Relaxed structures: Fm-3m TaC(100) on Pnma Sb2S3(100)

13 cells of TaC(100) on 3 of Sb2S3(100), with [05-1] along [001]; the film is strained by +1.4% and −1.2% in the plane and +0.2% along its normal. The learned potential PET-MAD placed the film on the substrate, for up to three pairs of terminations. DFT then relaxed up to 6 Å on each side of the interface, with the rest of the substrate held and the rest of the film rigid, and the same atoms of each slab alone.

The interface (78 C, 72 S, 48 Sb and 78 Ta atoms), relaxed in r2SCAN+rVV10:
276
Lattice="0 11.2201 0 -11.5166 0 0 0 0 50.4" pbc="T T F"
S -10.566 2.081 7.58
S -6.727 2.081 7.58
S -2.888 2.081 7.58
Sb -8.645 0.428 8.269
Sb -4.806 0.428 8.269
Sb -0.967 0.428 8.269
S -8.645 4.945 8.321
S -4.807 4.945 8.321
S -0.968 4.945 8.321
S -10.561 9.772 9.396
S -6.722 9.772 9.396
S -2.883 9.772 9.396
Sb -10.565 3.829 9.508
Sb -6.726 3.829 9.508
Sb -2.887 3.829 9.508
Sb -8.642 7.598 10.257
Sb -4.803 7.598 10.257
Sb -0.964 7.598 10.257
S -8.642 1.307 10.54
S -4.803 1.307 10.54
S -0.964 1.307 10.54
S -10.562 6.249 11.291
S -6.724 6.249 11.291
S -2.885 6.249 11.291
Sb -10.568 10.801 11.632
Sb -6.729 10.801 11.632
Sb -2.89 10.801 11.632
S -8.643 9.023 12.308
S -4.805 9.023 12.308
S -0.966 9.023 12.308
S -10.557 3.47 13.31
S -6.718 3.47 13.31
S -2.879 3.47 13.31
Sb -8.637 5.224 13.963
Sb -4.799 5.224 13.963
Sb -0.96 5.224 13.963
S -8.637 0.681 14.234
S -4.799 0.681 14.234
S -0.96 0.681 14.234
S -10.557 6.979 15.083
S -6.718 6.979 15.083
S -2.879 6.979 15.083
Sb -10.557 1.948 15.328
Sb -6.718 1.948 15.328
Sb -2.879 1.948 15.328
Sb -8.637 9.272 15.984
Sb -4.799 9.272 15.984
Sb -0.96 9.272 15.984
S -8.637 4.241 16.228
S -4.799 4.241 16.228
S -0.96 4.241 16.228
S -10.557 10.539 17.077
S -6.718 10.539 17.077
S -2.879 10.539 17.077
Sb -10.557 5.997 17.349
Sb -6.718 5.997 17.349
Sb -2.879 5.997 17.349
S -8.637 7.751 18.001
S -4.799 7.751 18.001
S -0.96 7.751 18.001
S -10.557 2.14 19.032
S -6.718 2.14 19.032
S -2.879 2.14 19.032
Sb -8.637 0.387 19.684
Sb -4.799 0.387 19.684
Sb -0.96 0.387 19.684
S -8.637 4.929 19.956
S -4.799 4.929 19.956
S -0.96 4.929 19.956
S -10.557 9.851 20.805
S -6.718 9.851 20.805
S -2.879 9.851 20.805
Sb -10.557 3.662 21.049
Sb -6.718 3.662 21.049
Sb -2.879 3.662 21.049
Sb -8.637 7.558 21.705
Sb -4.799 7.558 21.705
Sb -0.96 7.558 21.705
S -8.637 1.369 21.95
S -4.799 1.369 21.95
S -0.96 1.369 21.95
S -10.557 6.291 22.799
S -6.718 6.291 22.799
S -2.879 6.291 22.799
Sb -10.557 10.834 23.07
Sb -6.718 10.834 23.07
Sb -2.879 10.834 23.07
S -8.637 9.08 23.723
S -4.799 9.08 23.723
S -0.96 9.08 23.723
S -6.72 3.332 24.614
S -10.67 3.292 24.671
S -2.822 3.334 24.732
Sb -8.673 5.163 25.238
Sb -4.756 5.137 25.288
Sb -0.993 5.152 25.347
S -8.64 0.672 25.705
S -4.8 0.608 25.848
S -0.99 0.588 25.777
S -6.797 6.668 26.303
S -2.947 6.742 26.438
S -10.505 6.921 26.35
Sb -6.815 2.119 26.742
Sb -10.548 1.996 26.767
Sb -2.825 1.961 26.907
Sb -5.116 9.747 27.331
Sb -8.084 9.579 27.373
S -8.774 4.044 27.476
S -4.818 4.05 27.571
S -0.863 4.202 27.701
Sb -1.001 9.86 27.74
Sb -6.84 5.769 28.622
Sb -10.647 6.047 28.615
Sb -3.02 5.775 28.728
S -6.613 10.938 28.947
S -10.525 10.438 28.996
S -2.521 0.019 29.072
S -4.979 7.319 29.23
S -1.131 7.515 29.201
S -8.367 7.773 29.158
C -4.199 0.156 31.64
C -11.265 1.034 31.61
C -6.836 1.892 31.596
C -2.406 2.741 31.58
C -9.491 3.601 31.584
C -5.054 4.475 31.588
C -0.627 5.318 31.616
C -7.711 6.18 31.642
C -10.377 7.91 31.639
C -1.514 9.644 31.649
C -8.604 10.513 31.609
Ta -1.97 0.579 31.666
Ta -5.453 6.66 31.743
C -3.263 7.064 31.684
Ta -1.076 7.503 31.734
Ta -8.171 8.322 31.7
C -5.943 8.8 31.666
Ta -10.803 10.101 31.65
Ta -6.399 10.931 31.697
Ta -9.038 1.465 31.775
Ta -4.633 2.308 31.768
Ta -0.185 3.157 31.776
Ta -7.269 4.054 31.766
Ta -2.834 4.883 31.768
Ta -9.959 5.733 31.783
Ta -3.727 9.238 31.799
C -1.963 0.579 33.838
C -9.048 1.442 33.842
C -4.62 2.314 33.842
C -0.187 3.169 33.846
C -7.273 4.041 33.846
C -10.813 10.078 33.834
C -6.393 10.939 33.849
Ta -4.159 0.16 33.895
Ta -11.292 0.983 33.886
Ta -6.819 1.863 33.893
Ta -2.411 2.728 33.891
Ta -9.486 3.607 33.902
Ta -5.049 4.486 33.893
C -2.844 4.897 33.865
Ta -0.651 5.353 33.9
C -9.933 5.767 33.863
Ta -7.693 6.224 33.891
C -5.496 6.637 33.882
Ta -3.288 7.053 33.905
C -1.07 7.497 33.894
Ta -10.367 7.947 33.883
C -8.167 8.352 33.864
Ta -5.984 8.789 33.894
C -3.729 9.22 33.864
Ta -1.477 9.648 33.887
Ta -8.625 10.481 33.878
C -4.178 0.155 36.117
Ta -1.967 0.585 36.068
C -11.262 1.018 36.111
Ta -9.046 1.452 36.055
C -6.835 1.881 36.113
Ta -4.625 2.311 36.058
C -2.403 2.741 36.111
Ta -0.179 3.17 36.062
C -9.49 3.605 36.117
Ta -7.284 4.034 36.065
C -5.061 4.468 36.114
Ta -2.836 4.897 36.071
C -0.628 5.329 36.119
Ta -9.934 5.758 36.064
C -7.718 6.192 36.117
Ta -5.496 6.628 36.074
C -3.286 7.059 36.126
Ta -1.074 7.49 36.084
C -10.374 7.921 36.116
Ta -8.161 8.349 36.075
C -5.946 8.788 36.121
Ta -3.731 9.221 36.067
C -1.518 9.649 36.118
Ta -10.818 10.086 36.073
C -8.606 10.513 36.111
Ta -6.394 10.946 36.071
Ta -4.175 0.153 38.321
C -1.961 0.585 38.321
Ta -11.262 1.016 38.321
C -9.048 1.448 38.321
Ta -6.833 1.879 38.321
C -4.618 2.311 38.321
Ta -2.403 2.742 38.321
C -0.189 3.174 38.321
Ta -9.491 3.605 38.321
C -7.276 4.037 38.321
Ta -5.061 4.468 38.321
C -2.846 4.9 38.321
Ta -0.632 5.332 38.321
C -9.934 5.763 38.321
Ta -7.719 6.195 38.321
C -5.504 6.626 38.321
Ta -3.289 7.058 38.321
C -1.075 7.489 38.321
Ta -10.377 7.921 38.321
C -8.162 8.352 38.321
Ta -5.947 8.784 38.321
C -3.732 9.216 38.321
Ta -1.518 9.647 38.321
C -10.819 10.079 38.321
Ta -8.605 10.51 38.321
C -6.39 10.942 38.321
Ta -1.96 0.584 40.493
Ta -9.047 1.447 40.493
Ta -4.618 2.31 40.493
Ta -0.189 3.173 40.493
Ta -7.276 4.036 40.493
Ta -2.846 4.899 40.493
Ta -9.933 5.763 40.493
Ta -5.504 6.626 40.493
Ta -1.075 7.489 40.493
Ta -8.162 8.352 40.493
Ta -3.732 9.215 40.493
Ta -10.819 10.078 40.493
Ta -6.39 10.941 40.493
C -4.176 0.151 40.57
C -11.263 1.014 40.57
C -6.834 1.877 40.57
C -2.405 2.74 40.57
C -9.492 3.604 40.57
C -5.062 4.467 40.57
C -0.633 5.33 40.57
C -7.72 6.193 40.57
C -3.29 7.056 40.57
C -10.378 7.919 40.57
C -5.948 8.782 40.57
C -1.519 9.645 40.57
C -8.606 10.508 40.57
Ta -4.172 0.155 42.628
Ta -11.259 1.018 42.628
Ta -6.83 1.881 42.628
Ta -2.4 2.744 42.628
Ta -9.487 3.607 42.628
Ta -5.058 4.47 42.628
Ta -0.629 5.333 42.628
Ta -7.716 6.196 42.628
Ta -3.286 7.059 42.628
Ta -10.373 7.922 42.628
Ta -5.944 8.786 42.628
Ta -1.514 9.649 42.628
Ta -8.601 10.512 42.628
C -1.957 0.584 42.85
C -9.044 1.447 42.85
C -4.615 2.311 42.85
C -0.186 3.174 42.85
C -7.273 4.037 42.85
C -2.843 4.9 42.85
C -9.93 5.763 42.85
C -5.501 6.626 42.85
C -1.071 7.489 42.85
C -8.159 8.352 42.85
C -3.729 9.215 42.85
C -10.816 10.078 42.85
C -6.387 10.941 42.85

The strained slab of Fm-3m TaC(100) alone (78 C and 78 Ta atoms), relaxed in r2SCAN+rVV10:
156
Lattice="0 11.2201 0 -11.5166 0 0 0 0 25.6" pbc="T T F"
C -4.194 0.122 7.177
C -11.281 0.985 7.178
C -6.852 1.848 7.178
C -2.422 2.712 7.178
C -9.509 3.575 7.178
C -5.08 4.438 7.177
C -0.651 5.301 7.178
C -7.738 6.164 7.178
C -3.308 7.027 7.177
C -10.396 7.89 7.178
C -5.966 8.753 7.178
C -1.536 9.616 7.178
C -8.623 10.479 7.178
Ta -1.979 0.554 7.368
Ta -9.066 1.417 7.369
Ta -4.637 2.28 7.368
Ta -0.208 3.143 7.368
Ta -7.295 4.006 7.368
Ta -2.865 4.869 7.368
Ta -9.952 5.732 7.368
Ta -5.523 6.596 7.368
Ta -1.093 7.459 7.368
Ta -8.181 8.322 7.368
Ta -3.751 9.185 7.368
Ta -10.838 10.048 7.369
Ta -6.409 10.911 7.369
C -1.979 0.554 9.442
C -9.066 1.417 9.442
C -4.636 2.28 9.442
C -0.208 3.143 9.442
C -7.295 4.006 9.442
C -2.865 4.869 9.442
C -9.952 5.732 9.442
C -5.523 6.596 9.442
C -1.093 7.459 9.442
C -8.18 8.322 9.442
C -3.751 9.185 9.442
C -10.839 10.048 9.442
C -6.409 10.911 9.442
Ta -4.194 0.122 9.491
Ta -11.28 0.986 9.492
Ta -6.85 1.849 9.492
Ta -2.422 2.712 9.491
Ta -9.51 3.574 9.491
Ta -5.08 4.438 9.491
Ta -0.651 5.301 9.491
Ta -7.738 6.164 9.491
Ta -3.308 7.027 9.491
Ta -10.394 7.89 9.491
Ta -5.965 8.754 9.491
Ta -1.538 9.616 9.491
Ta -8.625 10.479 9.491
C -4.193 0.122 11.707
Ta -1.98 0.554 11.658
C -11.283 0.985 11.707
Ta -9.069 1.416 11.658
C -6.852 1.849 11.706
Ta -4.639 2.279 11.658
C -2.422 2.712 11.706
Ta -0.207 3.142 11.658
C -9.509 3.574 11.706
Ta -7.292 4.007 11.658
C -5.079 4.437 11.706
Ta -2.864 4.87 11.658
C -0.651 5.3 11.706
Ta -9.952 5.732 11.658
C -7.738 6.164 11.706
Ta -5.523 6.595 11.658
C -3.309 7.027 11.706
Ta -1.096 7.457 11.658
C -10.397 7.89 11.707
Ta -8.184 8.321 11.658
C -5.966 8.753 11.706
Ta -3.751 9.185 11.658
C -1.537 9.616 11.706
Ta -10.835 10.049 11.658
C -8.623 10.479 11.706
Ta -6.406 10.911 11.659
Ta -4.194 0.122 13.91
C -1.98 0.554 13.91
Ta -11.281 0.985 13.91
C -9.067 1.417 13.91
Ta -6.852 1.848 13.91
C -4.637 2.28 13.91
Ta -2.423 2.711 13.91
C -0.208 3.143 13.91
Ta -9.51 3.574 13.91
C -7.295 4.006 13.91
Ta -5.08 4.438 13.91
C -2.866 4.869 13.91
Ta -0.651 5.301 13.91
C -9.953 5.732 13.91
Ta -7.738 6.164 13.91
C -5.523 6.595 13.91
Ta -3.309 7.027 13.91
C -1.094 7.458 13.91
Ta -10.396 7.89 13.91
C -8.181 8.321 13.91
Ta -5.966 8.753 13.91
C -3.752 9.184 13.91
Ta -1.537 9.616 13.91
C -10.839 10.047 13.91
Ta -8.624 10.479 13.91
C -6.409 10.911 13.91
Ta -1.98 0.553 16.082
Ta -9.067 1.416 16.082
Ta -4.637 2.279 16.082
Ta -0.208 3.142 16.082
Ta -7.295 4.005 16.082
Ta -2.865 4.869 16.082
Ta -9.953 5.732 16.082
Ta -5.523 6.595 16.082
Ta -1.094 7.458 16.082
Ta -8.181 8.321 16.082
Ta -3.751 9.184 16.082
Ta -10.838 10.047 16.082
Ta -6.409 10.91 16.082
C -4.196 0.12 16.159
C -11.283 0.983 16.159
C -6.853 1.846 16.159
C -2.424 2.709 16.159
C -9.511 3.573 16.159
C -5.081 4.436 16.159
C -0.652 5.299 16.159
C -7.739 6.162 16.159
C -3.31 7.025 16.159
C -10.397 7.888 16.159
C -5.967 8.751 16.159
C -1.538 9.614 16.159
C -8.625 10.477 16.159
Ta -4.191 0.124 18.217
Ta -11.278 0.987 18.217
Ta -6.849 1.85 18.217
Ta -2.42 2.713 18.217
Ta -9.507 3.576 18.217
Ta -5.077 4.439 18.217
Ta -0.648 5.302 18.217
Ta -7.735 6.165 18.217
Ta -3.305 7.028 18.217
Ta -10.393 7.891 18.217
Ta -5.963 8.755 18.217
Ta -1.534 9.618 18.217
Ta -8.621 10.481 18.217
C -1.976 0.553 18.439
C -9.064 1.416 18.439
C -4.634 2.28 18.439
C -0.205 3.143 18.439
C -7.292 4.006 18.439
C -2.862 4.869 18.439
C -9.95 5.732 18.439
C -5.52 6.595 18.439
C -1.091 7.458 18.439
C -8.178 8.321 18.439
C -3.748 9.184 18.439
C -10.835 10.047 18.439
C -6.406 10.91 18.439
